Relaxed surfaces of AgAu2Sc3O6 (C2/m)

Miller indices refer to the conventional cell with roughly a = 5.6 Å, b = 9.7 Å, c = 6.4 Å, beta = 106.9°. A slab's termination, or an adsorbate's site, needn't be the most stable one. Unless it was free, the lattice is the bulk crystal's, which may come from another functional.

A (13-1) slab (4 Ag, 8 Au, 24 O and 12 Sc atoms), relaxed in r2SCAN:
48
Lattice="7.183 0 0 2.8429 8.6332 0 0 0 24.1135" pbc="T T F"
O 0.338 0.167 7.517
O 6 3.01 7.603
O 4.537 5.88 7.591
Sc 7.679 2.033 8.15
Au 2.804 5.01 8.131
Au 4.268 2.137 8.157
Sc 6.223 4.939 8.18
Sc 4.772 7.803 8.172
Ag 8.58 7.915 8.168
O 2.499 1.249 8.622
O 8.22 4.113 8.574
O 6.727 6.997 8.592
O 7.498 1.954 10.178
O 6.117 4.863 10.175
O 4.603 7.725 10.204
Sc 2.239 1.134 10.711
Sc 7.969 4.001 10.679
Sc 6.526 6.865 10.661
Au 5.755 1.075 10.765
Ag 4.314 3.966 10.793
Au 2.857 6.845 10.779
O 4.017 0.196 11.345
O 2.497 3.073 11.352
O 8.301 5.969 11.359
O 1.793 0.882 12.761
O 7.456 3.758 12.768
O 6.015 6.619 12.754
Au 5.717 2.879 13.349
Au 4.275 5.743 13.334
Ag 10.002 8.622 13.321
Sc 2.051 2.82 13.402
Sc 6.347 8.586 13.435
Sc 7.79 5.723 13.453
O 3.974 2 13.935
O 2.529 4.862 13.909
O 8.199 7.724 13.938
O 1.791 2.706 15.492
O 7.588 5.59 15.522
O 6.096 8.474 15.54
Ag 5.735 4.672 15.945
Sc 2.36 4.784 15.942
Sc 8.092 7.648 15.934
Au 7.204 1.817 15.957
Sc 3.793 1.921 15.964
Au 4.328 7.578 15.983
O 5.472 0.944 16.511
O 2.596 6.707 16.522
O 3.951 3.788 16.597

A (100) slab (4 Ag, 8 Au, 24 O and 12 Sc atoms), relaxed in r2SCAN:
48
Lattice="6.4156 0 0 0 9.659 0 0 0 24.1628" pbc="T T F"
O 4.444 0 7.527
O 4.502 3.22 7.625
O 4.502 6.439 7.625
Ag 0.006 0 8.209
Sc 3.451 1.58 8.195
Au 0.032 3.208 8.156
Sc 3.425 4.83 8.175
Au 0.032 6.451 8.156
Sc 3.451 8.079 8.195
O 2.018 3.194 8.594
O 2.018 6.465 8.594
O 2.06 0 8.668
O 3.638 1.617 10.23
O 3.569 4.83 10.165
O 3.638 8.042 10.23
Sc 2.305 0 10.722
Sc 2.297 3.241 10.7
Sc 2.297 6.418 10.7
Au 5.593 1.615 10.801
Ag 5.578 4.83 10.804
Au 5.593 8.044 10.801
O 1.128 1.62 11.372
O 1.181 4.83 11.389
O 1.128 8.039 11.372
O 2.815 0 12.774
O 2.868 3.209 12.791
O 2.868 6.45 12.791
Ag 4.834 0 13.359
Au 4.819 3.214 13.361
Sc 1.691 4.83 13.441
Au 4.819 6.445 13.361
Sc 1.699 1.589 13.463
Sc 1.699 8.07 13.463
O 0.358 3.212 13.933
O 0.358 6.447 13.933
O 0.427 0 13.998
O 1.936 4.83 15.495
O 1.978 1.635 15.569
O 1.978 8.024 15.569
Sc 0.571 0 15.987
Au 3.965 1.622 16.007
Sc 0.545 3.25 15.967
Ag 3.991 4.83 15.954
Sc 0.545 6.41 15.967
Au 3.965 8.037 16.007
O 5.91 1.609 16.538
O 5.91 8.05 16.538
O 5.968 4.83 16.636
